Relaxed structures: P4/mbm V3B2(100) on P3121 Te(10-10)

3 cells of V3B2(100) on 2 of Te(10-10), with [010] along [0001]; the film is strained by +4.4% and −0.8% in the plane and −0.4% along its normal. The learned potential PET-MAD placed the film on the substrate, for up to three pairs of terminations. DFT then relaxed up to 6 Å on each side of the interface, with the rest of the substrate held and the rest of the film rigid, and the same atoms of each slab alone.

The interface (24 B, 36 Te and 36 V atoms), relaxed in r2SCAN+rVV10:
96
Lattice="0 5.9503 0 -8.9331 0 0 0 0 46.08" pbc="T T F"
Te -6.184 5.838 6.654
Te -1.718 5.838 6.654
Te -7.864 1.902 7.566
Te -3.398 1.902 7.566
Te -6.116 3.876 8.678
Te -1.65 3.876 8.678
Te -8.361 5.936 10.574
Te -3.894 5.936 10.574
Te -5.651 1.983 11.588
Te -1.185 1.983 11.588
Te -8.341 3.967 12.614
Te -3.874 3.967 12.614
Te -6.107 0 14.43
Te -1.641 0 14.43
Te -7.885 1.983 15.456
Te -3.418 1.983 15.456
Te -6.107 3.967 16.482
Te -1.641 3.967 16.482
Te -8.341 0 18.298
Te -3.874 0 18.298
Te -5.651 1.983 19.324
Te -1.185 1.983 19.324
Te -8.341 3.967 20.35
Te -3.874 3.967 20.35
Te -6.107 0 22.166
Te -1.641 0 22.166
Te -7.885 1.983 23.192
Te -3.418 1.983 23.192
Te -6.232 4.015 24.212
Te -1.642 3.962 24.173
Te -1.103 1.178 26.598
Te -4.107 5.57 26.661
Te -7.082 1.629 27.073
Te -4.056 2.46 27.407
Te -1.286 4.262 28.101
Te -6.947 4.485 28.107
V -8.68 0.502 28.909
V -5.466 0.539 28.9
V -2.627 0.501 28.854
B -8.588 4.141 29.766
B -5.496 4.183 29.787
B -2.688 4.204 29.807
V -7.08 2.448 30.004
V -4.095 2.425 30.091
V -1.131 2.434 30.116
V -7.08 5.471 30.796
V -4.101 5.47 30.799
V -1.126 5.474 30.804
B -8.564 1.179 31.159
B -5.601 1.184 31.156
B -2.613 1.174 31.175
V -8.566 3.473 31.823
V -5.604 3.475 31.822
V -2.611 3.47 31.831
B -8.565 5.815 32.441
B -5.598 5.816 32.449
B -2.613 5.818 32.458
V -7.082 1.561 32.841
V -4.107 1.556 32.859
V -1.12 1.553 32.855
V -7.082 4.544 33.617
V -4.105 4.545 33.618
V -1.123 4.543 33.62
B -8.57 2.838 34.014
B -5.594 2.839 34.014
B -2.614 2.836 34.017
V -8.57 0.524 34.654
V -5.592 0.524 34.654
V -2.615 0.524 34.654
B -8.57 4.156 35.263
B -5.592 4.156 35.263
B -2.615 4.156 35.263
V -7.081 2.434 35.669
V -4.104 2.434 35.669
V -1.126 2.434 35.669
V -7.081 5.44 36.438
V -4.103 5.44 36.438
V -1.125 5.44 36.438
B -8.571 1.176 36.9
B -5.593 1.176 36.9
B -2.615 1.176 36.9
V -8.57 3.495 37.426
V -5.592 3.495 37.426
V -2.614 3.495 37.426
B -8.569 5.755 38.123
B -5.592 5.755 38.123
B -2.614 5.755 38.123
V -7.082 1.55 38.549
V -4.104 1.55 38.549
V -1.127 1.55 38.549
V -7.081 4.391 39.199
V -4.104 4.391 39.199
V -1.126 4.391 39.199
B -8.569 2.871 39.439
B -5.592 2.871 39.439
B -2.614 2.871 39.439

The strained slab of P4/mbm V3B2(100) alone (24 B and 36 V atoms), relaxed in r2SCAN+rVV10:
60
Lattice="0 5.9503 0 -8.9331 0 0 0 0 24" pbc="T T F"
V -8.568 0.408 6.807
V -5.592 0.414 6.808
V -2.61 0.397 6.806
B -8.569 4.175 7.47
B -5.59 4.175 7.47
B -2.613 4.174 7.47
V -7.079 2.47 7.777
V -4.102 2.47 7.777
V -1.124 2.47 7.777
V -7.079 5.456 8.508
V -4.102 5.456 8.51
V -1.123 5.456 8.511
B -8.568 1.186 8.909
B -5.591 1.186 8.91
B -2.613 1.185 8.908
V -8.568 3.464 9.561
V -5.59 3.464 9.561
V -2.613 3.464 9.56
B -8.568 5.812 10.199
B -5.591 5.812 10.199
B -2.613 5.812 10.199
V -7.079 1.553 10.592
V -4.101 1.552 10.592
V -1.124 1.552 10.592
V -7.079 4.542 11.357
V -4.101 4.542 11.357
V -1.124 4.542 11.357
B -8.568 2.836 11.756
B -5.59 2.836 11.756
B -2.613 2.836 11.756
V -8.568 0.522 12.398
V -5.59 0.522 12.398
V -2.613 0.522 12.398
B -8.568 4.154 13.007
B -5.59 4.154 13.007
B -2.613 4.154 13.007
V -7.079 2.432 13.413
V -4.102 2.432 13.413
V -1.124 2.432 13.413
V -7.079 5.438 14.182
V -4.101 5.438 14.182
V -1.123 5.438 14.182
B -8.569 1.174 14.644
B -5.591 1.174 14.644
B -2.614 1.174 14.644
V -8.568 3.493 15.17
V -5.59 3.493 15.17
V -2.612 3.493 15.17
B -8.568 5.753 15.867
B -5.59 5.753 15.867
B -2.612 5.753 15.867
V -7.08 1.548 16.293
V -4.103 1.548 16.293
V -1.125 1.548 16.293
V -7.079 4.389 16.943
V -4.102 4.389 16.943
V -1.124 4.389 16.943
B -8.568 2.869 17.183
B -5.59 2.869 17.183
B -2.612 2.869 17.183

The interface (24 B, 36 Te and 36 V atoms), relaxed in r2SCAN+rVV10:
96
Lattice="0 5.9503 0 -8.9331 0 0 0 0 48" pbc="T T F"
Te -6.184 5.838 7.358
Te -1.718 5.838 7.358
Te -7.864 1.902 8.271
Te -3.398 1.902 8.271
Te -6.116 3.876 9.383
Te -1.65 3.876 9.383
Te -8.361 5.936 11.278
Te -3.894 5.936 11.278
Te -5.651 1.983 12.292
Te -1.185 1.983 12.292
Te -8.341 3.967 13.318
Te -3.874 3.967 13.318
Te -6.107 0 15.134
Te -1.641 0 15.134
Te -7.885 1.983 16.16
Te -3.418 1.983 16.16
Te -6.107 3.967 17.186
Te -1.641 3.967 17.186
Te -8.341 0 19.002
Te -3.874 0 19.002
Te -5.651 1.983 20.028
Te -1.185 1.983 20.028
Te -8.341 3.967 21.054
Te -3.874 3.967 21.054
Te -6.107 0 22.87
Te -1.641 0 22.87
Te -7.885 1.983 23.896
Te -3.418 1.983 23.896
Te -6.107 3.953 24.912
Te -1.588 3.99 24.936
Te -8.153 5.377 26.546
Te -4.682 0.145 27.978
Te -1.187 1.012 28.072
Te -6.129 2.433 28.802
Te -3.105 3.585 29.374
Te -8.808 3.811 29.458
V -3.008 0.297 30.223
V -5.908 0.34 30.404
V -0.029 0.416 30.396
B -7.389 4.836 30.841
B -1.51 4.807 30.82
B -4.505 4.758 30.861
V -7.442 2.382 31.244
V -4.523 2.369 31.225
V -1.496 2.371 31.218
B -7.452 0.145 32
B -4.436 0.123 31.988
B -1.518 0.137 31.974
V -5.957 4.31 32.361
V -2.984 4.308 32.35
V -0.009 4.337 32.362
V -5.958 1.356 33.117
V -2.982 1.368 33.097
V -0.009 1.375 33.112
B -7.455 3.038 33.501
B -4.468 3.032 33.496
B -1.498 3.04 33.496
V -7.451 5.372 34.161
V -4.463 5.366 34.159
V -1.498 5.37 34.153
B -7.449 1.737 34.769
B -4.469 1.731 34.766
B -1.496 1.733 34.766
V -5.958 3.439 35.152
V -2.984 3.438 35.152
V -0.007 3.439 35.15
V -5.96 0.466 35.959
V -2.983 0.466 35.959
V -0.005 0.466 35.959
B -7.449 4.716 36.351
B -4.471 4.716 36.351
B -1.494 4.716 36.351
V -7.447 2.397 36.956
V -4.47 2.397 36.956
V -1.492 2.397 36.956
B -7.449 0.07 37.627
B -4.472 0.07 37.627
B -1.494 0.07 37.627
V -5.96 4.344 38.004
V -2.982 4.344 38.004
V -0.005 4.344 38.004
V -5.96 1.34 38.771
V -2.983 1.34 38.771
V -0.005 1.34 38.771
B -7.448 3.108 39.124
B -4.471 3.108 39.124
B -1.493 3.108 39.124
V -7.444 5.376 39.912
V -4.466 5.376 39.912
V -1.488 5.376 39.912
B -7.449 1.833 40.298
B -4.471 1.833 40.298
B -1.494 1.833 40.298
V -5.958 3.312 40.673
V -2.981 3.312 40.673
V -0.003 3.312 40.673

The strained slab of P4/mbm V3B2(100) alone (24 B and 36 V atoms), relaxed in r2SCAN+rVV10:
60
Lattice="0 5.9503 0 -8.9331 0 0 0 0 24" pbc="T T F"
V -8.922 0.331 6.875
V -5.945 0.331 6.875
V -2.967 0.331 6.875
B -7.434 4.793 7.249
B -4.456 4.793 7.248
B -1.478 4.793 7.248
V -7.434 2.342 7.647
V -4.456 2.342 7.647
V -1.478 2.342 7.647
B -7.434 0.109 8.445
B -4.456 0.109 8.445
B -1.478 0.109 8.445
V -8.922 4.265 8.774
V -5.945 4.265 8.774
V -2.967 4.265 8.774
V -8.922 1.332 9.555
V -5.945 1.332 9.556
V -2.967 1.332 9.555
B -7.434 2.992 9.931
B -4.456 2.992 9.931
B -1.478 2.992 9.931
V -7.434 5.322 10.585
V -4.456 5.322 10.585
V -1.478 5.322 10.585
B -7.434 1.699 11.206
B -4.456 1.699 11.206
B -1.478 1.699 11.206
V -8.922 3.407 11.591
V -5.945 3.407 11.591
V -2.967 3.407 11.591
V -8.923 0.426 12.397
V -5.945 0.426 12.397
V -2.967 0.426 12.397
B -7.434 4.676 12.79
B -4.456 4.676 12.79
B -1.478 4.676 12.79
V -7.432 2.357 13.394
V -4.455 2.357 13.394
V -1.477 2.357 13.394
B -7.434 0.03 14.065
B -4.457 0.03 14.065
B -1.479 0.03 14.065
V -8.923 4.304 14.443
V -5.945 4.304 14.443
V -2.967 4.304 14.443
V -8.923 1.3 15.209
V -5.945 1.3 15.209
V -2.967 1.3 15.209
B -7.433 3.068 15.562
B -4.455 3.068 15.562
B -1.478 3.068 15.562
V -7.429 5.336 16.351
V -4.451 5.336 16.351
V -1.473 5.336 16.351
B -7.434 1.793 16.736
B -4.456 1.793 16.736
B -1.478 1.793 16.736
V -8.921 3.272 17.111
V -5.943 3.272 17.111
V -2.966 3.272 17.111

The interface (24 B, 36 Te and 36 V atoms), relaxed in r2SCAN+rVV10:
96
Lattice="0 5.9503 0 -8.9331 0 0 0 0 48" pbc="T T F"
Te -6.184 5.838 7.316
Te -1.718 5.838 7.316
Te -7.864 1.902 8.229
Te -3.398 1.902 8.229
Te -6.116 3.876 9.341
Te -1.65 3.876 9.341
Te -8.361 5.936 11.237
Te -3.894 5.936 11.237
Te -5.651 1.983 12.25
Te -1.185 1.983 12.25
Te -8.341 3.967 13.276
Te -3.874 3.967 13.276
Te -6.107 0 15.092
Te -1.641 0 15.092
Te -7.885 1.983 16.119
Te -3.418 1.983 16.119
Te -6.107 3.967 17.145
Te -1.641 3.967 17.145
Te -8.341 0 18.96
Te -3.874 0 18.96
Te -5.651 1.983 19.987
Te -1.185 1.983 19.987
Te -8.341 3.967 21.013
Te -3.874 3.967 21.013
Te -6.107 0 22.829
Te -1.641 0 22.829
Te -7.885 1.983 23.855
Te -3.418 1.983 23.855
Te -1.529 3.975 24.884
Te -6.223 4.015 25.005
Te -3.442 0.189 26.625
Te -8.126 5.654 26.655
Te -5.201 1.964 28.003
Te 0 2.225 28.274
Te -6.262 4.812 29.116
Te -2.745 4.767 29.202
B -5.861 1.125 30.111
B -8.841 1.093 30.225
B -2.865 1.148 30.27
V -4.31 2.777 30.425
V -1.42 2.732 30.515
V -7.382 2.773 30.505
V -4.353 5.717 31.235
V -7.397 5.758 31.276
V -1.362 5.753 31.282
B -8.837 4.037 31.661
B -5.857 4.015 31.679
B -2.865 4.017 31.711
V -5.854 1.745 32.214
V -2.881 1.74 32.312
V -8.838 1.759 32.284
B -8.839 5.364 32.904
B -5.863 5.371 32.861
B -2.881 5.372 32.886
V -7.348 3.679 33.306
V -4.37 3.672 33.302
V -1.384 3.677 33.319
V -7.345 0.687 34.064
V -4.374 0.682 34.06
V -1.388 0.681 34.077
B -8.831 2.391 34.481
B -5.858 2.384 34.459
B -2.881 2.396 34.486
V -8.833 4.727 35.104
V -5.856 4.726 35.09
V -2.882 4.726 35.099
B -8.836 1.088 35.732
B -5.858 1.088 35.732
B -2.88 1.088 35.732
V -7.346 2.792 36.122
V -4.369 2.792 36.122
V -1.391 2.792 36.122
V -7.346 5.765 36.905
V -4.368 5.765 36.905
V -1.391 5.765 36.905
B -8.836 4.07 37.299
B -5.858 4.07 37.299
B -2.88 4.07 37.299
V -8.835 1.729 37.93
V -5.857 1.729 37.93
V -2.879 1.729 37.93
B -8.836 5.414 38.604
B -5.859 5.414 38.604
B -2.881 5.414 38.604
V -7.347 3.728 38.971
V -4.369 3.728 38.971
V -1.391 3.728 38.971
V -7.348 0.743 39.707
V -4.37 0.743 39.707
V -1.392 0.743 39.707
B -8.837 2.403 40.01
B -5.859 2.403 40.01
B -2.882 2.403 40.01
V -8.835 4.492 40.682
V -5.857 4.492 40.682
V -2.88 4.492 40.682

The strained slab of P4/mbm V3B2(100) alone (24 B and 36 V atoms), relaxed in r2SCAN+rVV10:
60
Lattice="0 5.9503 0 -8.9331 0 0 0 0 24" pbc="T T F"
B -8.831 1.107 6.781
B -5.853 1.107 6.781
B -2.876 1.107 6.781
V -7.342 2.635 7.053
V -4.364 2.635 7.053
V -1.387 2.635 7.053
V -7.342 5.763 7.695
V -4.364 5.763 7.695
V -1.387 5.763 7.695
B -8.831 4.025 8.122
B -5.853 4.025 8.122
B -2.876 4.025 8.122
V -8.831 1.771 8.813
V -5.853 1.771 8.813
V -2.876 1.771 8.813
B -8.831 5.377 9.346
B -5.853 5.377 9.346
B -2.876 5.377 9.346
V -7.342 3.704 9.815
V -4.364 3.704 9.815
V -1.387 3.704 9.815
V -7.342 0.691 10.566
V -4.364 0.691 10.566
V -1.387 0.691 10.566
B -8.831 2.415 10.989
B -5.853 2.415 10.989
B -2.876 2.415 10.989
V -8.831 4.743 11.601
V -5.853 4.743 11.601
V -2.876 4.743 11.601
B -8.831 1.098 12.235
B -5.854 1.098 12.235
B -2.876 1.098 12.235
V -7.342 2.803 12.625
V -4.364 2.803 12.625
V -1.387 2.803 12.625
V -7.342 5.776 13.409
V -4.364 5.776 13.409
V -1.386 5.776 13.409
B -8.831 4.081 13.802
B -5.854 4.081 13.802
B -2.876 4.081 13.802
V -8.83 1.74 14.434
V -5.853 1.74 14.434
V -2.875 1.74 14.434
B -8.832 5.424 15.107
B -5.854 5.424 15.107
B -2.876 5.424 15.107
V -7.342 3.738 15.475
V -4.365 3.738 15.475
V -1.387 3.738 15.475
V -7.343 0.754 16.21
V -4.365 0.754 16.21
V -1.388 0.754 16.21
B -8.833 2.414 16.513
B -5.855 2.414 16.513
B -2.877 2.414 16.513
V -8.831 4.503 17.186
V -5.853 4.503 17.186
V -2.875 4.503 17.186
